Relaxed structures: P63/mmc MgMoN2(10-14) on Fm-3m MgO(100)

1 cell of MgMoN2(10-14) on 5 of MgO(100), with [1-210] along [011]; the film is strained by +1.8% and +1.7% in the plane and −0.8% along its normal. The learned potential PET-MAD placed the film on the substrate, for up to three pairs of terminations. DFT then relaxed up to 6 Å on each side of the interface, with the rest of the substrate held and the rest of the film rigid, and the same atoms of each slab alone.

The interface (69 Mg, 24 Mo, 48 N and 45 O atoms), relaxed in r2SCAN+rVV10:
186
Lattice="2.9591 0 0 0 14.7953 0 0 0 53.76" pbc="T T F"
Mg 2.956 0 7.248
O 1.477 1.479 7.232
Mg 2.956 2.959 7.248
O 1.477 4.438 7.232
Mg 2.956 5.918 7.248
O 1.477 7.398 7.232
Mg 2.956 8.877 7.248
O 1.477 10.357 7.232
Mg 2.956 11.836 7.248
O 1.477 13.316 7.232
Mg 1.477 1.479 9.337
Mg 1.477 4.438 9.337
Mg 1.477 7.398 9.337
Mg 1.477 10.357 9.337
Mg 1.477 13.316 9.337
O 2.956 -0.001 9.355
O 2.956 2.958 9.355
O 2.956 5.918 9.355
O 2.956 8.877 9.355
O 2.956 11.836 9.355
Mg 2.957 0 11.431
O 1.478 1.479 11.449
Mg 2.957 2.959 11.431
O 1.478 4.438 11.449
Mg 2.957 5.918 11.431
O 1.478 7.397 11.449
Mg 2.957 8.877 11.431
O 1.478 10.356 11.449
Mg 2.957 11.836 11.431
O 1.478 13.315 11.449
O 0 0 13.531
Mg 1.48 1.479 13.531
O 0 2.959 13.531
Mg 1.48 4.439 13.531
O 0 5.918 13.531
Mg 1.48 7.398 13.531
O 0 8.877 13.531
Mg 1.48 10.357 13.531
O 0 11.836 13.531
Mg 1.48 13.316 13.531
Mg 0 0 15.624
O 1.48 1.479 15.624
Mg 0 2.959 15.624
O 1.48 4.439 15.624
Mg 0 5.918 15.624
O 1.48 7.398 15.624
Mg 0 8.877 15.624
O 1.48 10.357 15.624
Mg 0 11.836 15.624
O 1.48 13.316 15.624
O 0 0 17.716
Mg 1.48 1.479 17.716
O 0 2.959 17.716
Mg 1.48 4.439 17.716
O 0 5.918 17.716
Mg 1.48 7.398 17.716
O 0 8.877 17.716
Mg 1.48 10.357 17.716
O 0 11.836 17.716
Mg 1.48 13.316 17.716
O 1.48 4.456 19.75
O 1.479 1.44 19.791
Mg 0 2.937 19.761
Mg 0 5.97 19.774
O 1.48 7.439 19.804
Mg 0 8.913 19.85
Mg 0 14.75 19.843
O 1.479 10.365 19.882
Mg 0 11.807 19.894
O 1.479 13.278 19.89
Mg 1.48 4.453 21.737
O 0 2.946 21.771
O 0 6 21.823
Mg 1.479 1.475 21.858
Mg 1.48 7.46 21.915
O 0 8.866 22.025
O 2.959 14.771 21.976
Mg 1.479 13.271 22.068
Mg 1.479 10.298 22.162
O 2.959 11.786 22.154
O 1.48 4.459 23.671
Mg 0 3.1 23.81
Mg 0.001 5.811 23.819
O 1.479 1.601 23.918
Mg 2.958 0.09 24.074
O 1.479 13.374 24.227
Mg 2.958 11.835 24.365
O 1.481 7.091 24.452
O 1.479 10.353 24.561
Mg 2.957 8.744 24.943
Mo 1.478 2.018 26.066
N 2.958 0.482 26.176
N 1.478 4.006 26.259
Mg 1.478 13.681 26.332
Mg 1.478 6.327 26.432
N 1.478 8.607 26.711
N 2.958 12.043 26.672
Mo 1.478 10.549 27.042
Mo 2.958 3.775 27.693
N 2.958 5.929 27.896
N 1.478 2.236 28.065
Mg 2.958 8.129 28.16
Mg 2.957 0.636 28.258
N 2.958 10.282 28.518
N 1.478 13.866 28.542
Mo 2.957 12.373 28.809
Mo 1.478 5.601 29.43
N 1.479 7.693 29.744
N 2.958 4.093 29.752
Mg 1.478 9.852 30.035
Mg 1.478 2.463 30.071
N 1.478 12.025 30.314
N 2.957 0.852 30.367
Mo 1.477 14.13 30.639
Mo 0 7.338 31.236
N 1.478 5.814 31.528
N 2.958 9.451 31.545
Mg 2.958 4.225 31.837
Mg 2.958 11.624 31.836
N 1.478 2.645 32.147
N 2.957 13.804 32.131
Mo 2.956 1.12 32.439
Mo 1.48 9.109 33.038
N 2.958 7.585 33.33
N 1.479 11.222 33.347
Mg 1.478 5.996 33.639
Mg 1.478 13.395 33.638
N 1.477 0.779 33.933
N 2.958 4.416 33.95
Mo 1.476 2.891 34.241
Mo 0 10.88 34.841
N 1.478 9.356 35.132
N 2.958 12.993 35.149
Mg 2.958 0.37 35.44
Mg 2.958 7.767 35.441
N 2.957 2.55 35.736
N 1.478 6.187 35.752
Mo 2.956 4.662 36.044
Mo 1.48 12.651 36.643
N 2.958 11.127 36.934
N 1.479 14.764 36.952
Mg 1.478 2.141 37.243
Mg 1.478 9.538 37.244
N 1.477 4.321 37.538
N 2.958 7.957 37.554
Mo 1.476 6.433 37.846
Mo 0 14.422 38.445
N 1.478 12.898 38.737
N 2.958 1.739 38.754
Mg 2.958 3.912 39.045
Mg 2.958 11.308 39.046
N 2.957 6.092 39.34
N 1.478 9.728 39.356
Mo 2.956 8.204 39.648
Mo 1.48 1.397 40.247
N 2.958 14.669 40.539
N 1.479 3.51 40.556
Mg 1.478 5.683 40.847
Mg 1.478 13.079 40.848
N 1.477 7.863 41.142
N 2.958 11.499 41.158
Mo 1.476 9.975 41.45
Mo 0.001 3.171 42.046
N 1.479 1.641 42.329
N 0.001 5.269 42.334
Mg 0 0.049 42.618
Mg 0.001 7.461 42.602
N 2.958 9.631 42.948
N 1.478 13.237 42.943
Mo 2.957 11.722 43.248
Mo 1.483 4.922 43.815
N 1.482 7.036 44.049
N 0.002 3.429 44.148
Mg 1.482 1.889 44.419
Mg 1.481 9.178 44.502
N 0.002 0.267 44.673
N 1.479 11.375 44.786
Mo 1.479 13.51 45.017
Mo 0.003 6.839 45.527
N 1.483 5.343 45.998
N 0 8.629 45.99
Mg 2.959 11.107 46.182
Mg 0.003 3.689 46.301
N 0.002 13.271 46.525
Mo 0.006 0.512 46.598
N 1.48 1.994 46.602

The strained slab of P63/mmc MgMoN2(10-14) alone (24 Mg, 24 Mo and 48 N atoms), relaxed in r2SCAN+rVV10:
96
Lattice="2.9591 0 0 0 14.7953 0 0 0 33.6" pbc="T T F"
N 2.956 0.523 6.501
Mo 1.476 1.989 6.511
N 1.476 4.028 6.619
Mg 1.476 13.562 6.823
Mg 1.477 6.165 6.928
N 1.477 8.633 7.164
N 2.956 11.964 7.163
Mo 1.476 10.438 7.609
Mo 2.956 3.764 8.108
N 2.956 5.891 8.355
N 1.476 2.218 8.452
Mg 2.956 8.089 8.61
Mg 2.956 0.596 8.701
N 1.476 13.86 8.979
N 2.956 10.248 9.062
Mo 2.956 12.358 9.295
Mo 1.477 5.559 9.888
N 2.956 4.045 10.198
N 1.477 7.651 10.195
Mg 1.476 2.439 10.513
Mg 1.477 9.824 10.517
N 2.955 0.843 10.809
N 1.476 12.024 10.793
Mo 1.475 14.118 11.094
Mo 2.957 7.312 11.692
N 1.476 5.788 11.984
N 2.957 9.425 12.001
Mg 2.956 4.199 12.293
Mg 2.956 11.598 12.292
N 1.477 2.619 12.604
N 2.955 13.778 12.587
Mo 2.954 1.094 12.895
Mo 1.478 9.083 13.495
N 2.956 7.559 13.786
N 1.477 11.196 13.803
Mg 1.476 5.97 14.095
Mg 1.477 13.369 14.094
N 1.475 0.754 14.389
N 2.956 4.39 14.406
Mo 1.474 2.865 14.697
Mo 2.957 10.854 15.297
N 1.476 9.33 15.588
N 2.957 12.967 15.605
Mg 2.956 0.344 15.896
Mg 2.956 7.741 15.898
N 2.955 2.525 16.192
N 1.477 6.161 16.208
Mo 2.954 4.636 16.5
Mo 1.478 12.625 17.099
N 2.956 11.101 17.391
N 1.477 14.738 17.408
Mg 1.477 2.115 17.699
Mg 1.476 9.512 17.7
N 1.475 4.295 17.994
N 2.956 7.932 18.01
Mo 1.474 6.407 18.302
Mo 2.957 14.396 18.901
N 2.957 1.714 19.21
N 1.476 12.872 19.193
Mg 2.956 3.886 19.501
Mg 2.956 11.283 19.502
N 2.955 6.066 19.796
N 1.477 9.703 19.812
Mo 2.954 8.178 20.104
Mo 1.478 1.371 20.703
N 1.477 3.485 21.012
N 2.956 14.643 20.995
Mg 1.477 5.657 21.303
Mg 1.476 13.054 21.304
N 1.475 7.837 21.598
N 2.956 11.473 21.615
Mo 1.474 9.949 21.906
Mo 2.958 3.145 22.502
N 1.477 1.616 22.785
N 2.958 5.243 22.79
Mg 2.957 0.023 23.074
Mg 2.958 7.435 23.059
N 2.956 9.605 23.405
N 1.477 13.211 23.399
Mo 2.955 11.696 23.704
Mo 1.481 4.896 24.272
N 1.48 7.01 24.506
N 0 3.403 24.604
Mg 1.481 1.863 24.875
Mg 1.479 9.152 24.959
N 0.001 0.241 25.13
N 1.477 11.35 25.242
Mo 1.478 13.484 25.473
Mo 0.001 6.813 25.983
N 2.957 8.603 26.446
N 1.482 5.317 26.454
Mg 2.957 11.082 26.638
Mg 0.001 3.663 26.757
N 0 13.245 26.981
Mo 0.004 0.486 27.054
N 1.478 1.968 27.059

The interface (69 Mg, 24 Mo, 48 N and 45 O atoms), relaxed in r2SCAN+rVV10:
186
Lattice="2.9591 0 0 0 14.7953 0 0 0 53.76" pbc="T T F"
Mg 2.956 0 6.749
O 1.477 1.479 6.733
Mg 2.956 2.959 6.749
O 1.477 4.438 6.733
Mg 2.956 5.918 6.749
O 1.477 7.398 6.733
Mg 2.956 8.877 6.749
O 1.477 10.357 6.733
Mg 2.956 11.836 6.749
O 1.477 13.316 6.733
Mg 1.477 1.479 8.837
Mg 1.477 4.438 8.837
Mg 1.477 7.398 8.837
Mg 1.477 10.357 8.837
Mg 1.477 13.316 8.837
O 2.956 -0.001 8.856
O 2.956 2.958 8.856
O 2.956 5.918 8.856
O 2.956 8.877 8.856
O 2.956 11.836 8.856
Mg 2.957 0 10.932
O 1.478 1.479 10.949
Mg 2.957 2.959 10.932
O 1.478 4.438 10.949
Mg 2.957 5.918 10.932
O 1.478 7.397 10.949
Mg 2.957 8.877 10.932
O 1.478 10.356 10.949
Mg 2.957 11.836 10.932
O 1.478 13.315 10.949
O 0 0 13.032
Mg 1.48 1.479 13.032
O 0 2.959 13.032
Mg 1.48 4.439 13.032
O 0 5.918 13.032
Mg 1.48 7.398 13.032
O 0 8.877 13.032
Mg 1.48 10.357 13.032
O 0 11.836 13.032
Mg 1.48 13.316 13.032
Mg 0 0 15.124
O 1.48 1.479 15.124
Mg 0 2.959 15.124
O 1.48 4.439 15.124
Mg 0 5.918 15.124
O 1.48 7.398 15.124
Mg 0 8.877 15.124
O 1.48 10.357 15.124
Mg 0 11.836 15.124
O 1.48 13.316 15.124
O 0 0 17.217
Mg 1.48 1.479 17.217
O 0 2.959 17.217
Mg 1.48 4.439 17.217
O 0 5.918 17.217
Mg 1.48 7.398 17.217
O 0 8.877 17.217
Mg 1.48 10.357 17.217
O 0 11.836 17.217
Mg 1.48 13.316 17.217
O 1.48 1.462 19.304
Mg 0 2.952 19.291
O 1.479 4.442 19.274
Mg 2.959 5.909 19.28
O 1.479 7.411 19.294
Mg 2.959 8.899 19.323
Mg 0.001 14.78 19.344
O 1.48 10.383 19.365
Mg 0.001 11.85 19.359
O 1.481 13.296 19.366
O 0.001 2.982 21.334
O 2.958 5.906 21.348
Mg 1.478 7.352 21.343
Mg 1.481 1.493 21.39
Mg 1.479 4.425 21.355
O 2.957 8.877 21.399
O 0.002 14.79 21.449
Mg 1.479 10.386 21.513
O 0.002 11.843 21.631
Mg 1.482 13.343 21.554
O 1.482 1.609 23.401
Mg 0.001 2.991 23.426
O 1.477 7.301 23.428
Mg 2.957 8.682 23.377
O 1.478 4.436 23.474
Mg 2.957 5.844 23.452
Mg 0.004 0.23 23.605
O 1.474 10.124 23.691
O 1.486 13.489 23.75
Mg 0.01 11.943 23.921
Mg 1.498 9.818 25.637
N 0.016 0.31 25.741
N 1.506 11.883 25.843
Mo 1.498 13.806 26.106
N 1.503 5.654 26.84
Mo 0.024 7.124 26.822
N 0.021 9.268 26.959
Mg 0.022 4.008 27.133
Mg 0.023 11.482 27.301
N 1.5 2.454 27.497
N 0.02 13.584 27.62
Mo 0.02 0.935 27.775
Mo 1.501 8.95 28.475
N 0.022 7.407 28.771
N 1.502 11.036 28.795
Mg 1.501 5.753 29.039
Mg 1.501 13.223 29.089
N 1.5 0.61 29.293
N 0.021 4.218 29.33
Mo 1.5 2.696 29.614
Mo 0.022 10.69 30.269
N 1.502 9.168 30.56
N 0.023 12.801 30.572
Mg 0.022 0.208 30.824
Mg 0.022 7.574 30.86
N 0.021 2.354 31.137
N 1.502 5.99 31.153
Mo 0.02 4.466 31.445
Mo 1.503 12.455 32.044
N 0.022 10.931 32.336
N 1.502 14.568 32.353
Mg 1.502 1.945 32.644
Mg 1.501 9.341 32.645
N 1.5 4.125 32.939
N 0.022 7.761 32.956
Mo 1.5 6.237 33.247
Mo 0.023 14.226 33.847
N 1.501 12.702 34.138
N 0.023 1.543 34.155
Mg 0.022 3.716 34.446
Mg 0.022 11.112 34.447
N 0.021 5.896 34.741
N 1.502 9.532 34.758
Mo 0.02 8.008 35.05
Mo 1.503 1.201 35.649
N 0.022 14.473 35.94
N 1.502 3.314 35.957
Mg 1.502 5.487 36.248
Mg 1.501 12.883 36.249
N 1.5 7.667 36.544
N 0.022 11.303 36.56
Mo 1.5 9.778 36.852
Mo 0.023 2.972 37.451
N 1.501 1.448 37.743
N 0.023 5.085 37.76
Mg 0.022 7.258 38.051
Mg 0.022 14.654 38.052
N 0.021 9.438 38.346
N 1.502 13.074 38.362
Mo 0.02 11.549 38.654
Mo 1.503 4.743 39.253
N 0.022 3.219 39.545
N 1.502 6.856 39.562
Mg 1.501 1.63 39.854
Mg 1.502 9.029 39.853
N 1.5 11.209 40.148
N 0.022 0.05 40.164
Mo 1.5 13.32 40.456
Mo 0.023 6.514 41.055
N 1.501 4.99 41.347
N 0.023 8.627 41.364
Mg 0.022 3.401 41.656
Mg 0.022 10.8 41.655
N 0.022 12.982 41.932
N 1.501 1.816 41.955
Mo 0.021 0.302 42.274
Mo 1.504 8.265 42.87
N 1.505 10.342 43.133
N 0.024 6.76 43.164
Mg 1.505 5.221 43.425
Mg 1.504 12.645 43.428
N 0.025 3.623 43.693
N 1.502 14.787 43.796
Mo 1.502 2.077 44.029
Mo 0.027 9.99 44.602
N 0.025 12.115 44.796
N 1.504 8.495 45.002
Mg 0.025 6.88 45.364
N 0.025 1.893 45.539
Mo 0.027 3.846 45.629
N 1.503 5.301 45.623
Mg 0.025 14.542 45.56
Mo 1.506 11.949 46.257
N 0.027 10.533 46.803
N 1.501 13.621 46.769
Mg 1.505 9.137 47.118

The strained slab of P63/mmc MgMoN2(10-14) alone (24 Mg, 24 Mo and 48 N atoms), relaxed in r2SCAN+rVV10:
96
Lattice="2.9591 0 0 0 14.7953 0 0 0 34.56" pbc="T T F"
Mg 1.504 9.764 6.524
N 0.024 0.144 6.605
N 1.504 11.945 6.698
Mo 1.504 13.779 7.085
Mo 0.026 7.156 7.679
N 1.503 5.684 7.762
N 0.025 9.324 7.896
Mg 0.023 4.013 8.054
Mg 0.025 11.494 8.21
N 1.503 2.462 8.421
N 0.024 13.579 8.608
Mo 0.024 0.952 8.724
Mo 1.504 8.972 9.382
N 0.025 7.427 9.645
N 1.504 11.049 9.706
Mg 1.503 5.768 9.946
Mg 1.504 13.232 10.041
N 1.504 0.629 10.233
N 0.023 4.236 10.246
Mo 1.503 2.713 10.534
Mo 0.025 10.701 11.185
N 1.504 9.174 11.469
N 0.025 12.81 11.5
Mg 0.025 0.224 11.755
Mg 0.024 7.58 11.774
N 0.023 2.367 12.056
N 1.504 6.003 12.072
Mo 0.022 4.478 12.364
Mo 1.505 12.467 12.963
N 0.024 10.943 13.255
N 1.505 14.58 13.272
Mg 1.504 1.957 13.563
Mg 1.504 9.354 13.564
N 1.503 4.138 13.858
N 0.025 7.774 13.875
Mo 1.502 6.249 14.166
Mo 0.026 14.238 14.766
N 0.025 1.556 15.074
N 1.504 12.714 15.057
Mg 0.025 3.728 15.365
Mg 0.024 11.125 15.366
N 0.023 5.909 15.661
N 1.504 9.545 15.677
Mo 0.022 8.02 15.968
Mo 1.505 1.214 16.568
N 1.505 3.327 16.877
N 0.024 14.485 16.86
Mg 1.504 5.499 17.168
Mg 1.504 12.896 17.169
N 1.503 7.679 17.463
N 0.025 11.316 17.479
Mo 1.502 9.791 17.771
Mo 0.026 2.985 18.37
N 1.504 1.461 18.662
N 0.025 5.098 18.679
Mg 0.025 7.27 18.97
Mg 0.024 14.667 18.971
N 0.023 9.45 19.265
N 1.504 13.086 19.281
Mo 0.022 11.562 19.573
Mo 1.505 4.755 20.172
N 0.024 3.232 20.464
N 1.505 6.869 20.481
Mg 1.504 1.642 20.773
Mg 1.504 9.041 20.772
N 0.025 0.062 21.084
N 1.503 11.221 21.067
Mo 1.502 13.333 21.375
Mo 0.026 6.526 21.974
N 1.504 5.003 22.266
N 0.025 8.639 22.283
Mg 0.024 3.413 22.575
Mg 0.025 10.812 22.574
N 1.503 1.828 22.874
N 0.025 12.995 22.852
Mo 0.023 0.314 23.194
Mo 1.506 8.278 23.789
N 0.026 6.772 24.083
N 1.507 10.354 24.052
Mg 1.507 5.234 24.345
Mg 1.506 12.657 24.347
N 0.027 3.636 24.612
N 1.504 0.004 24.715
Mo 1.504 2.089 24.948
Mo 0.029 10.002 25.521
N 0.028 12.127 25.715
N 1.507 8.507 25.922
Mg 0.028 6.892 26.283
N 0.027 1.906 26.458
Mo 0.029 3.858 26.548
N 1.505 5.313 26.542
Mg 0.027 14.554 26.479
Mo 1.508 11.961 27.176
N 0.029 10.545 27.722
N 1.504 13.634 27.688
Mg 1.507 9.149 28.037
